Relaxed point defects in PAsB2 (Pca21)

Each is one defect in a periodic cell, named by the atoms that it adds and removes. Nearby atoms may have rearranged, and its site needn't be the most stable one. Unless it was free, the lattice is the bulk crystal's, which may come from another functional.

One interstitial B atom (As32B65P32, charge +2, atomic moments summing to 0.6 μB), loosely relaxed in r2SCAN:
129
Lattice="0 6.5695 -10.8091 0 6.5695 10.8091 11.3694 6.5695 0" pbc="T T T"
B 2.377 9.095 -8.766
B 8.018 12.267 -8.844
B 5.247 10.612 -8.743
P 4.267 9.031 -8.098
P 7.11 10.672 -8.109
As 9.958 12.319 -8.09
As 1.484 7.289 -8.017
B 7.069 10.736 -6.153
B 4.222 8.97 -6.142
B 1.473 7.324 -5.98
B 9.997 12.385 -6.032
P 0.484 5.735 -5.397
P 3.345 7.384 -5.396
As 0.462 9.031 -5.401
As 6.154 9.031 -5.417
As 3.32 10.677 -5.401
As 8.992 10.675 -5.419
P 6.173 12.319 -5.419
P 9.006 13.956 -5.406
B 0.514 5.684 -3.418
B 6.201 5.686 -3.432
B 3.363 7.451 -3.416
B 9.04 7.451 -3.434
B 6.202 12.257 -3.434
B 9.04 14.024 -3.423
B 0.427 2.526 -3.331
B 3.274 4.042 -3.332
B 0.427 9.096 -3.319
B 6.113 9.097 -3.332
B 3.274 10.611 -3.323
B 8.955 10.615 -3.335
P 1.421 4.1 -2.713
As 4.267 5.739 -2.703
As 1.423 7.393 -2.7
As 7.105 7.395 -2.708
P 4.266 9.035 -2.703
P 9.942 9.037 -2.718
P 1.421 10.671 -2.707
P 7.103 10.673 -2.713
As 4.268 12.313 -2.707
As 9.945 12.313 -2.706
As 7.104 13.966 -2.702
P 9.944 15.606 -2.702
B 1.452 4.17 -0.752
B 9.972 8.973 -0.758
B 1.453 10.728 -0.751
B 7.136 10.738 -0.754
B 4.299 8.972 -0.747
B 9.98 15.546 -0.743
B 4.221 5.806 -0.643
B 1.372 7.333 -0.641
B 7.057 7.328 -0.646
B 4.224 12.377 -0.647
B 9.887 12.397 -0.645
B 7.06 13.903 -0.641
As 2.38 2.457 -0.058
P 10.875 7.384 -0.055
As 10.886 10.688 -0.054
As 5.219 4.107 -0.015
P 8.037 5.75 -0.02
P 2.357 5.753 -0.031
P 5.195 7.387 -0.02
As 2.375 9.029 -0.016
As 8.047 9.032 -0.028
As 5.216 10.675 -0.018
P 2.362 12.307 -0.036
P 8.032 12.319 -0.02
P 5.199 13.957 -0.02
P 10.88 13.963 -0.018
As 8.056 15.603 -0.012
As 10.902 17.247 -0.016
B 0.568 2.483 1.909
B 2.342 5.713 1.942
B 10.884 7.54 1.927
B 2.355 12.202 1.933
B 5.165 7.451 1.965
B 8.05 9.098 2.046
B 10.942 10.568 2.044
B 8.008 12.248 1.963
B 5.16 14.017 1.965
B 10.858 14.023 1.966
B 2.422 9.091 2.064
B 5.252 10.604 2.063
B 8.095 15.668 2.07
B 10.946 17.186 2.064
As 4.269 5.742 2.706
As 1.416 7.402 2.708
As 7.097 7.388 2.705
P 4.266 9.032 2.698
P 9.863 9.039 2.745
P 1.419 10.654 2.703
P 7.095 10.678 2.698
As 4.276 12.307 2.705
As 9.941 12.324 2.717
As 7.107 13.969 2.705
P 9.943 15.609 2.701
P 1.457 4.176 2.767
B 1.388 4.169 4.703
B 4.232 8.971 4.657
B 9.903 8.974 4.689
B 1.391 10.732 4.664
B 7.068 10.733 4.657
B 9.914 15.543 4.658
B 4.308 5.808 4.767
B 1.47 7.33 4.77
B 7.149 7.332 4.766
B 4.309 12.372 4.769
B 9.995 12.374 4.775
B 7.148 13.898 4.764
P 0.485 5.759 5.406
P 3.333 7.39 5.391
As 0.466 9.031 5.394
As 6.152 9.031 5.394
As 3.313 10.671 5.396
As 8.984 10.683 5.405
P 6.173 12.316 5.392
P 9.011 13.962 5.388
B 0.514 5.686 7.386
B 3.362 7.451 7.376
B 6.118 9.098 7.477
B 8.955 10.613 7.485
As 1.426 7.394 8.097
P 4.265 9.035 8.095
P 7.103 10.673 8.103
As 9.946 12.315 8.103
B 4.322 8.972 10.053
B 7.14 10.735 10.063
B 1.377 7.32 10.16
B 9.894 12.369 10.165

P in place of one B atom (As32B63P33, charge +2), loosely relaxed in r2SCAN:
128
Lattice="0 6.5695 -10.8091 0 6.5695 10.8091 11.3694 6.5695 0" pbc="T T T"
B 8.017 12.259 -8.835
B 10.852 14.021 -8.834
B 2.375 9.113 -8.738
B 5.267 10.65 -8.739
As 1.415 7.397 -8.093
P 7.113 10.683 -8.097
As 9.949 12.315 -8.099
P 4.179 9.199 -8.037
B 4.227 8.984 -6.105
B 7.076 10.739 -6.142
B 1.462 7.331 -6.035
B 9.994 12.377 -6.039
P 0.485 5.749 -5.412
P 3.32 7.391 -5.407
As 0.465 9.034 -5.408
As 6.159 9.041 -5.401
As 3.297 10.694 -5.397
As 8.998 10.677 -5.407
P 6.174 12.32 -5.414
P 9.019 13.959 -5.417
B 0.516 5.689 -3.426
B 6.201 5.685 -3.419
B 3.356 7.452 -3.421
B 9.047 7.453 -3.413
B 6.204 12.251 -3.429
B 9.054 14.022 -3.432
B 0.429 2.53 -3.323
B 3.265 4.05 -3.322
B 0.429 9.097 -3.326
B 6.115 9.095 -3.319
B 3.265 10.606 -3.32
B 8.959 10.612 -3.326
P 1.415 4.106 -2.701
As 4.263 5.745 -2.697
As 1.419 7.396 -2.697
As 7.109 7.393 -2.694
P 4.262 9.033 -2.702
P 9.949 9.037 -2.698
P 1.414 10.672 -2.701
P 7.108 10.67 -2.704
As 4.261 12.308 -2.721
As 9.95 12.312 -2.701
As 7.117 13.964 -2.723
P 9.949 15.606 -2.704
B 1.452 4.171 -0.743
B 4.293 8.966 -0.745
B 9.984 8.972 -0.741
B 1.45 10.729 -0.743
B 7.145 10.726 -0.745
B 4.202 12.346 -0.653
B 7.093 13.896 -0.657
B 9.987 15.541 -0.745
B 4.211 5.812 -0.636
B 1.375 7.332 -0.637
B 7.061 7.328 -0.635
B 9.91 12.377 -0.639
P 5.201 13.948 -0.196
As 2.366 2.466 -0.013
As 5.219 4.117 -0.013
P 8.042 5.749 -0.01
P 2.351 5.752 -0.011
P 5.199 7.387 -0.013
P 10.88 7.388 -0.01
As 2.372 9.03 -0.008
As 8.063 9.025 -0.007
As 5.222 10.662 -0.019
As 10.901 10.674 -0.008
P 2.344 12.314 -0.018
P 8.049 12.306 -0.021
P 10.882 13.959 -0.012
As 8.064 15.607 -0.015
As 10.899 17.246 -0.008
B 2.319 5.693 1.974
B 5.178 7.451 1.97
B 2.291 12.249 1.967
B 8.033 12.221 1.962
P 5.166 14.021 1.983
B 10.854 14.024 1.974
B 2.409 9.095 2.073
B 8.103 9.087 2.075
B 5.277 10.569 2.061
B 10.934 10.606 2.071
B 8.12 15.696 2.067
B 10.936 17.187 2.072
P 1.403 4.122 2.705
As 4.252 5.768 2.711
As 1.418 7.399 2.709
As 7.109 7.392 2.709
P 4.258 9.014 2.705
P 9.951 9.033 2.704
P 1.405 10.66 2.704
P 7.116 10.658 2.709
As 9.968 12.309 2.712
P 9.967 15.613 2.706
As 4.182 12.149 2.772
As 7.287 13.954 2.77
B 1.379 4.168 4.666
B 4.232 8.971 4.666
B 9.915 8.973 4.662
B 1.38 10.736 4.664
B 7.075 10.729 4.666
B 9.916 15.546 4.666
B 4.31 5.813 4.774
B 1.464 7.332 4.771
B 7.155 7.329 4.77
B 4.309 12.374 4.808
B 9.994 12.375 4.776
B 7.159 13.898 4.815
P 0.487 5.752 5.4
P 3.326 7.392 5.397
As 0.468 9.032 5.403
As 6.155 9.028 5.397
As 3.298 10.663 5.411
As 8.998 10.673 5.402
P 6.179 12.307 5.405
P 9.033 13.961 5.415
B 0.515 5.688 7.386
B 3.353 7.455 7.382
B 6.115 9.1 7.48
B 8.958 10.612 7.484
As 1.419 7.397 8.112
P 4.259 9.045 8.088
P 7.107 10.672 8.106
As 9.95 12.311 8.114
B 4.283 9 10.045
B 7.142 10.738 10.067
B 1.372 7.331 10.174
B 9.903 12.377 10.174

P in place of one B atom (As32B63P33, charge +1, atomic moments summing to 0.4 μB), loosely relaxed in r2SCAN:
128
Lattice="0 6.5695 -10.8091 0 6.5695 10.8091 11.3694 6.5695 0" pbc="T T T"
B 8.012 12.257 -8.831
B 10.845 14.022 -8.83
B 2.378 9.11 -8.74
B 5.265 10.631 -8.741
As 1.409 7.396 -8.099
P 4.182 9.16 -8.061
P 7.115 10.675 -8.1
As 9.947 12.31 -8.101
B 4.231 8.975 -6.121
B 7.077 10.736 -6.143
B 1.46 7.33 -6.04
B 9.993 12.378 -6.04
P 0.484 5.749 -5.414
P 3.322 7.39 -5.414
As 0.465 9.033 -5.411
As 6.161 9.034 -5.406
As 3.303 10.683 -5.404
As 9 10.676 -5.407
P 6.175 12.318 -5.415
P 9.017 13.96 -5.417
B 0.514 5.689 -3.428
B 6.202 5.688 -3.424
B 3.356 7.452 -3.427
B 9.063 7.453 -3.4
B 6.202 12.254 -3.429
B 9.048 14.023 -3.431
B 0.43 2.532 -3.321
B 3.262 4.053 -3.333
B 0.426 9.097 -3.327
B 6.116 9.096 -3.322
B 3.263 10.602 -3.329
B 8.96 10.612 -3.323
P 1.415 4.108 -2.702
As 4.264 5.745 -2.702
As 1.419 7.397 -2.698
As 7.115 7.394 -2.695
P 4.263 9.032 -2.705
P 9.953 9.041 -2.689
P 1.414 10.669 -2.703
P 7.107 10.673 -2.701
As 4.256 12.303 -2.723
As 9.949 12.315 -2.698
As 7.111 13.967 -2.715
P 9.947 15.605 -2.702
B 1.448 4.172 -0.743
B 4.292 8.969 -0.745
B 9.984 8.977 -0.734
B 1.445 10.729 -0.744
B 7.142 10.735 -0.74
B 4.192 12.348 -0.661
B 9.98 15.541 -0.743
B 4.212 5.81 -0.638
B 1.372 7.332 -0.635
B 7.061 7.33 -0.634
B 9.901 12.382 -0.635
B 7.073 13.903 -0.647
P 5.167 13.955 -0.199
As 2.366 2.467 -0.013
As 5.216 4.11 -0.016
P 8.041 5.749 -0.007
P 2.35 5.751 -0.011
P 5.197 7.388 -0.014
P 10.877 7.389 -0.006
As 2.37 9.031 -0.008
As 8.059 9.032 -0.004
As 5.216 10.67 -0.016
As 10.898 10.68 -0.002
P 2.34 12.309 -0.016
P 8.042 12.318 -0.01
P 10.88 13.96 -0.009
As 8.062 15.603 -0.004
As 10.898 17.24 -0.002
B 2.322 5.688 1.974
B 5.173 7.448 1.971
B 2.276 12.241 1.965
B 8.049 12.23 1.973
P 5.16 13.988 1.958
B 10.856 14.024 1.978
B 2.408 9.096 2.075
B 8.096 9.098 2.078
B 5.264 10.579 2.065
B 10.941 10.607 2.076
B 8.147 15.701 2.077
B 10.941 17.181 2.077
P 1.405 4.114 2.703
As 4.256 5.755 2.707
As 1.419 7.396 2.707
As 7.106 7.395 2.707
P 4.258 9.016 2.702
P 9.947 9.038 2.703
P 1.401 10.662 2.702
P 7.111 10.675 2.705
As 9.97 12.305 2.714
P 9.974 15.618 2.709
As 4.149 12.153 2.759
As 7.39 13.969 2.815
B 1.382 4.166 4.663
B 4.231 8.971 4.663
B 9.914 8.974 4.662
B 1.381 10.737 4.661
B 7.075 10.735 4.664
B 9.923 15.544 4.671
B 4.311 5.808 4.771
B 1.466 7.331 4.77
B 7.153 7.33 4.769
B 4.308 12.374 4.796
B 10 12.376 4.78
B 7.192 13.9 4.832
P 0.491 5.748 5.4
P 3.328 7.39 5.393
As 0.472 9.035 5.405
As 6.154 9.032 5.394
As 3.3 10.669 5.404
As 8.999 10.676 5.402
P 6.18 12.317 5.398
P 9.044 13.961 5.433
B 0.518 5.686 7.386
B 3.352 7.455 7.379
B 6.112 9.103 7.477
B 8.958 10.613 7.485
As 1.419 7.397 8.113
P 4.253 9.051 8.078
P 7.106 10.673 8.107
As 9.955 12.309 8.122
B 4.273 9.004 10.028
B 7.142 10.736 10.069
B 1.37 7.331 10.177
B 9.904 12.373 10.181

As in place of one B atom (As33B63P32, charge +2), loosely relaxed in r2SCAN:
128
Lattice="0 6.5695 -10.8091 0 6.5695 10.8091 11.3694 6.5695 0" pbc="T T T"
B 8.017 12.258 -8.835
B 10.854 14.021 -8.834
B 2.365 9.125 -8.735
B 5.263 10.664 -8.735
As 1.417 7.398 -8.091
P 7.112 10.681 -8.096
As 9.95 12.314 -8.1
P 4.151 9.252 -8.013
B 4.22 8.996 -6.096
B 7.077 10.739 -6.142
B 1.462 7.332 -6.034
B 9.995 12.377 -6.04
P 0.485 5.749 -5.412
P 3.319 7.393 -5.408
As 0.465 9.034 -5.408
As 6.159 9.042 -5.402
As 3.292 10.7 -5.389
As 8.999 10.677 -5.407
P 6.175 12.32 -5.416
P 9.021 13.959 -5.42
B 0.516 5.689 -3.427
B 6.201 5.685 -3.418
B 3.356 7.452 -3.422
B 9.051 7.453 -3.406
B 6.205 12.249 -3.433
B 9.058 14.022 -3.439
B 0.429 2.53 -3.321
B 3.262 4.051 -3.322
B 0.429 9.098 -3.325
B 6.115 9.095 -3.32
B 3.261 10.606 -3.319
B 8.96 10.611 -3.325
P 1.414 4.106 -2.7
As 4.262 5.745 -2.697
As 1.419 7.397 -2.698
As 7.11 7.393 -2.693
P 4.262 9.034 -2.703
P 9.95 9.038 -2.695
P 1.413 10.672 -2.699
P 7.109 10.67 -2.704
As 4.259 12.304 -2.729
As 9.951 12.312 -2.702
As 7.124 13.963 -2.735
P 9.949 15.606 -2.705
B 1.453 4.171 -0.742
B 4.293 8.966 -0.745
B 9.985 8.972 -0.74
B 1.449 10.728 -0.743
B 7.145 10.725 -0.744
B 4.201 12.341 -0.668
B 7.098 13.894 -0.675
B 9.986 15.54 -0.746
B 4.211 5.811 -0.636
B 1.375 7.332 -0.637
B 7.061 7.328 -0.634
B 9.911 12.377 -0.64
P 5.203 13.943 -0.259
As 2.368 2.467 -0.012
As 5.217 4.115 -0.013
P 8.042 5.748 -0.009
P 2.35 5.752 -0.011
P 5.198 7.387 -0.014
P 10.88 7.388 -0.009
As 2.372 9.03 -0.009
As 8.063 9.025 -0.007
As 5.222 10.662 -0.019
As 10.901 10.674 -0.008
P 2.345 12.313 -0.018
P 8.05 12.307 -0.022
P 10.882 13.958 -0.013
As 8.063 15.604 -0.015
As 10.898 17.245 -0.007
B 2.318 5.695 1.974
B 5.178 7.452 1.97
B 2.284 12.24 1.968
B 8.044 12.217 1.963
As 5.168 14.018 1.983
B 10.853 14.024 1.974
B 2.408 9.095 2.073
B 8.104 9.087 2.075
B 5.275 10.558 2.062
B 10.933 10.606 2.071
B 8.13 15.697 2.069
B 10.936 17.186 2.072
P 1.394 4.127 2.705
As 4.251 5.779 2.712
As 1.416 7.4 2.709
As 7.109 7.392 2.708
P 4.259 9.007 2.704
P 9.952 9.033 2.704
P 1.398 10.658 2.703
P 7.117 10.658 2.709
As 9.974 12.303 2.712
P 9.972 15.617 2.706
As 4.158 12.101 2.792
As 7.34 13.948 2.791
B 1.376 4.17 4.666
B 4.232 8.97 4.666
B 9.916 8.973 4.661
B 1.379 10.736 4.663
B 7.076 10.729 4.666
B 9.917 15.546 4.668
B 4.31 5.816 4.775
B 1.464 7.332 4.771
B 7.156 7.329 4.768
B 4.304 12.366 4.818
B 9.994 12.375 4.778
B 7.168 13.897 4.825
P 0.486 5.753 5.402
P 3.325 7.393 5.397
As 0.467 9.033 5.404
As 6.155 9.028 5.395
As 3.293 10.659 5.418
As 8.998 10.673 5.402
P 6.179 12.306 5.406
P 9.037 13.961 5.425
B 0.516 5.688 7.388
B 3.352 7.456 7.381
B 6.115 9.101 7.477
B 8.958 10.612 7.485
As 1.42 7.398 8.113
P 4.256 9.05 8.08
P 7.107 10.671 8.107
As 9.951 12.311 8.117
B 4.282 9.002 10.031
B 7.141 10.737 10.069
B 1.373 7.331 10.176
B 9.904 12.376 10.176

As in place of one B atom (As33B63P32, charge +1, atomic moments summing to 0.5 μB), loosely relaxed in r2SCAN:
128
Lattice="0 6.5695 -10.8091 0 6.5695 10.8091 11.3694 6.5695 0" pbc="T T T"
B 8.013 12.253 -8.83
B 10.851 14.02 -8.829
B 2.364 9.128 -8.734
B 5.256 10.656 -8.733
As 1.416 7.399 -8.098
P 7.109 10.673 -8.099
As 9.949 12.31 -8.102
P 4.131 9.258 -8.003
B 4.215 8.998 -6.095
B 7.075 10.735 -6.142
B 1.462 7.331 -6.038
B 9.995 12.375 -6.043
P 0.485 5.749 -5.414
P 3.321 7.392 -5.408
As 0.465 9.034 -5.409
As 6.155 9.035 -5.403
As 3.291 10.694 -5.388
As 8.999 10.676 -5.407
P 6.173 12.317 -5.418
P 9.022 13.959 -5.426
B 0.515 5.688 -3.428
B 6.202 5.684 -3.417
B 3.355 7.451 -3.423
B 9.061 7.452 -3.395
B 6.201 12.25 -3.434
B 9.06 14.022 -3.448
B 0.43 2.531 -3.319
B 3.258 4.05 -3.333
B 0.427 9.098 -3.326
B 6.114 9.096 -3.319
B 3.253 10.602 -3.327
B 8.959 10.611 -3.323
P 1.414 4.107 -2.7
As 4.261 5.743 -2.699
As 1.418 7.396 -2.696
As 7.112 7.394 -2.692
P 4.259 9.034 -2.704
P 9.953 9.04 -2.688
P 1.412 10.67 -2.698
P 7.107 10.672 -2.702
As 4.25 12.294 -2.734
As 9.951 12.314 -2.702
As 7.128 13.963 -2.737
P 9.948 15.603 -2.705
B 1.45 4.171 -0.741
B 4.293 8.969 -0.745
B 9.985 8.975 -0.733
B 1.445 10.729 -0.741
B 7.143 10.731 -0.74
B 4.194 12.336 -0.685
B 7.093 13.894 -0.683
B 9.98 15.538 -0.744
B 4.212 5.808 -0.637
B 1.373 7.332 -0.634
B 7.061 7.328 -0.632
B 9.906 12.379 -0.639
P 5.19 13.943 -0.341
As 2.372 2.47 -0.012
As 5.212 4.108 -0.013
P 8.04 5.745 -0.006
P 2.35 5.751 -0.01
P 5.196 7.387 -0.013
P 10.88 7.388 -0.005
As 2.371 9.031 -0.007
As 8.061 9.028 -0.004
As 5.216 10.669 -0.017
As 10.901 10.678 -0.003
P 2.347 12.309 -0.016
P 8.048 12.315 -0.016
P 10.881 13.959 -0.01
As 8.061 15.595 -0.007
As 10.897 17.239 -0.002
B 2.32 5.693 1.975
B 5.174 7.451 1.971
B 2.288 12.241 1.97
B 8.055 12.22 1.971
As 5.19 14.027 1.96
B 10.854 14.023 1.977
B 2.411 9.097 2.075
B 8.099 9.092 2.079
B 5.267 10.568 2.066
B 10.936 10.609 2.074
B 8.139 15.692 2.078
B 10.941 17.181 2.076
P 1.394 4.123 2.702
As 4.256 5.773 2.708
As 1.418 7.4 2.706
As 7.107 7.391 2.706
P 4.264 9.012 2.701
P 9.95 9.036 2.702
P 1.402 10.664 2.7
P 7.114 10.666 2.707
As 9.973 12.299 2.713
P 9.972 15.618 2.708
As 4.151 12.111 2.793
As 7.397 13.948 2.827
B 1.378 4.169 4.663
B 4.23 8.972 4.663
B 9.916 8.974 4.659
B 1.382 10.738 4.66
B 7.076 10.732 4.665
B 9.92 15.544 4.672
B 4.308 5.812 4.773
B 1.464 7.332 4.77
B 7.155 7.328 4.767
B 4.304 12.368 4.814
B 9.997 12.376 4.781
B 7.188 13.897 4.841
P 0.488 5.751 5.403
P 3.326 7.393 5.394
As 0.47 9.035 5.406
As 6.154 9.03 5.392
As 3.297 10.668 5.413
As 8.999 10.675 5.403
P 6.179 12.311 5.406
P 9.042 13.961 5.44
B 0.516 5.687 7.389
B 3.351 7.455 7.378
B 6.114 9.1 7.475
B 8.958 10.612 7.487
As 1.421 7.397 8.116
P 4.25 9.054 8.073
P 7.106 10.669 8.109
As 9.954 12.308 8.125
B 4.275 9.006 10.014
B 7.14 10.732 10.073
B 1.375 7.331 10.181
B 9.904 12.373 10.183

B in place of one P atom (As32B65P31, charge -1, atomic moments summing to 0.7 μB), loosely relaxed in r2SCAN:
128
Lattice="0 6.5695 -10.8091 0 6.5695 10.8091 11.3694 6.5695 0" pbc="T T T"
B 8.009 12.254 -8.829
B 10.859 14.021 -8.825
B 5.242 10.612 -8.726
As 1.435 7.431 -8.105
P 4.223 9.053 -8.112
P 7.101 10.673 -8.105
As 9.951 12.316 -8.1
B 4.214 8.98 -6.155
B 7.067 10.733 -6.146
B 1.458 7.335 -6.044
B 9.991 12.375 -6.038
P 0.489 5.751 -5.416
P 3.325 7.392 -5.416
As 6.142 9.033 -5.414
As 0.483 9.055 -5.432
As 3.271 10.674 -5.442
As 8.995 10.673 -5.409
P 6.165 12.313 -5.416
P 9.017 13.958 -5.411
B 0.518 5.684 -3.432
B 6.199 5.687 -3.425
B 3.356 7.451 -3.428
B 9.045 7.453 -3.424
B 6.198 12.254 -3.429
B 9.045 14.018 -3.423
B 0.432 2.526 -3.333
B 3.272 4.042 -3.33
B 0.431 9.096 -3.34
B 6.112 9.097 -3.329
B 3.266 10.611 -3.347
B 8.959 10.61 -3.325
P 1.42 4.101 -2.705
As 4.26 5.744 -2.691
As 1.419 7.395 -2.695
As 7.107 7.397 -2.695
P 4.257 9.039 -2.707
P 9.953 9.037 -2.695
P 1.418 10.671 -2.705
P 7.105 10.672 -2.701
As 4.259 12.309 -2.702
As 9.954 12.308 -2.689
As 7.106 13.961 -2.694
P 9.951 15.603 -2.703
B 1.46 4.161 -0.758
B 4.294 8.973 -0.744
B 9.994 8.978 -0.733
B 1.455 10.735 -0.744
B 7.14 10.734 -0.74
B 9.983 15.54 -0.742
B 4.207 5.804 -0.626
B 1.38 7.32 -0.629
B 7.06 7.332 -0.631
B 4.215 12.377 -0.635
B 9.915 12.369 -0.623
B 7.06 13.897 -0.63
As 2.365 2.477 0.025
As 5.213 4.105 -0.002
P 2.34 5.729 0.02
P 8.039 5.748 -0.007
P 5.19 7.389 -0.005
P 10.884 7.39 -0.004
As 2.371 9.03 -0.001
As 8.066 9.035 0
As 5.215 10.675 -0.004
As 10.929 10.672 0.034
P 2.351 12.319 -0.004
P 8.045 12.314 -0.002
P 5.19 13.961 -0.006
P 10.883 13.958 -0.003
As 8.058 15.602 -0.004
As 10.902 17.243 -0.004
B 2.236 5.557 2.015
B 5.155 7.443 1.981
B 2.317 12.265 1.983
B 8.025 12.254 1.983
B 5.15 14.035 1.981
B 10.856 14.021 1.984
B 2.32 2.657 2.121
B 2.402 9.086 2.083
B 8.116 9.103 2.083
B 5.254 10.612 2.08
B 11.07 10.616 2.129
B 8.094 15.667 2.081
B 10.937 17.18 2.08
B 1.476 4.11 2.729
As 4.225 5.729 2.704
As 1.435 7.352 2.7
As 7.109 7.394 2.71
P 4.262 9.032 2.702
P 9.997 9.053 2.71
P 1.424 10.672 2.702
P 7.116 10.674 2.704
As 4.259 12.318 2.707
As 9.991 12.293 2.711
As 7.105 13.964 2.709
P 9.952 15.601 2.705
B 1.36 4.166 4.503
B 4.227 8.97 4.661
B 9.918 8.968 4.665
B 1.383 10.734 4.661
B 7.072 10.734 4.665
B 9.914 15.541 4.663
B 4.295 5.799 4.762
B 1.461 7.321 4.761
B 7.148 7.326 4.772
B 4.305 12.379 4.77
B 9.995 12.379 4.77
B 7.148 13.902 4.771
P 0.501 5.723 5.371
P 3.326 7.386 5.391
As 0.472 9.025 5.393
As 6.152 9.03 5.399
As 3.31 10.675 5.398
As 8.999 10.673 5.398
P 6.172 12.318 5.397
P 9.017 13.959 5.397
B 0.52 5.683 7.365
B 3.357 7.452 7.38
B 6.112 9.095 7.484
B 8.957 10.611 7.482
As 1.421 7.392 8.113
P 4.259 9.035 8.111
P 7.104 10.672 8.108
As 9.954 12.311 8.109
B 4.287 8.974 10.071
B 7.137 10.735 10.068
B 1.381 7.338 10.177
B 9.905 12.378 10.175

B in place of one As atom (As31B65P32, charge -1, atomic moments summing to 0.7 μB), loosely relaxed in r2SCAN:
128
Lattice="0 6.5695 -10.8091 0 6.5695 10.8091 11.3694 6.5695 0" pbc="T T T"
B 5.245 10.611 -8.961
B 7.996 12.256 -8.836
B 10.849 14.026 -8.828
B 2.415 9.102 -8.736
As 1.423 7.401 -8.102
P 4.284 9.065 -8.142
P 7.067 10.673 -8.147
As 9.937 12.316 -8.105
B 4.231 8.981 -6.17
B 7.054 10.736 -6.177
B 1.467 7.332 -6.038
B 9.989 12.378 -6.041
P 0.487 5.749 -5.412
P 3.337 7.393 -5.413
As 0.468 9.033 -5.403
As 6.149 9.035 -5.416
As 3.315 10.677 -5.411
As 8.982 10.677 -5.422
P 6.168 12.317 -5.418
P 9.011 13.96 -5.41
B 0.518 5.685 -3.425
B 6.193 5.685 -3.429
B 3.371 7.441 -3.417
B 9.038 7.456 -3.424
B 6.199 12.258 -3.429
B 9.038 14.022 -3.423
B 0.431 2.532 -3.324
B 3.283 4.048 -3.323
B 0.427 9.096 -3.317
B 6.112 9.099 -3.329
B 3.273 10.614 -3.324
B 8.952 10.615 -3.333
P 1.427 4.105 -2.697
As 1.428 7.391 -2.691
As 7.099 7.394 -2.693
P 4.26 9.033 -2.695
P 9.944 9.039 -2.7
P 1.416 10.675 -2.696
P 7.099 10.675 -2.701
As 4.261 12.322 -2.69
As 9.947 12.314 -2.697
As 7.099 13.97 -2.692
P 9.935 15.608 -2.69
As 4.277 5.728 -2.648
B 1.471 4.165 -0.735
B 4.306 8.952 -0.736
B 9.983 8.978 -0.739
B 1.456 10.737 -0.737
B 7.141 10.737 -0.739
B 9.965 15.546 -0.733
B 4.357 5.624 -0.566
B 1.403 7.311 -0.628
B 7.058 7.334 -0.629
B 4.227 12.403 -0.629
B 9.906 12.375 -0.632
B 7.063 13.903 -0.629
As 2.431 2.494 -0.002
B 5.19 4.102 0.018
P 2.411 5.717 -0.003
P 7.974 5.724 -0.005
P 5.19 7.343 -0.007
P 10.875 7.395 -0.004
As 2.376 9.028 -0.004
As 8.055 9.034 -0.003
As 5.214 10.678 -0.004
As 10.91 10.676 -0.001
P 2.355 12.325 -0.007
P 8.036 12.321 -0.005
P 5.194 14.012 -0.009
P 10.882 13.956 -0.005
As 8.004 15.632 -0.006
As 10.891 17.247 -0.003
B 2.335 5.683 1.976
B 5.162 7.449 1.975
B 2.324 12.259 1.979
B 8.008 12.259 1.98
B 5.164 14.028 1.973
B 10.852 14.022 1.982
B 2.41 9.096 2.079
B 8.093 9.098 2.08
B 5.252 10.613 2.078
B 10.943 10.614 2.082
B 8.085 15.672 2.071
B 10.934 17.184 2.079
P 1.43 4.105 2.708
As 4.287 5.715 2.676
As 1.428 7.389 2.709
As 7.1 7.395 2.709
P 4.266 9.033 2.702
P 9.948 9.04 2.709
P 1.421 10.674 2.704
P 7.106 10.675 2.705
As 4.265 12.319 2.705
As 9.946 12.313 2.713
As 7.102 13.969 2.707
P 9.942 15.606 2.699
B 1.386 4.167 4.668
B 4.228 8.976 4.66
B 9.91 8.976 4.671
B 1.387 10.736 4.663
B 7.066 10.736 4.663
B 9.91 15.545 4.659
B 4.308 5.807 4.753
B 1.467 7.332 4.774
B 7.147 7.332 4.769
B 4.305 12.378 4.767
B 9.988 12.377 4.778
B 7.147 13.9 4.768
P 0.487 5.75 5.403
P 3.337 7.393 5.401
As 0.466 9.034 5.4
As 6.149 9.034 5.404
As 3.311 10.677 5.405
As 8.984 10.676 5.415
P 6.169 12.318 5.399
P 9.011 13.962 5.398
B 0.513 5.69 7.39
B 3.369 7.472 7.399
B 6.109 9.104 7.482
B 8.934 10.615 7.508
As 1.424 7.401 8.119
As 9.936 12.316 8.122
P 4.274 9.063 8.158
P 7.063 10.678 8.153
B 4.434 9.157 10.137
B 6.927 10.733 10.127
B 1.396 7.349 10.181
B 9.877 12.37 10.181
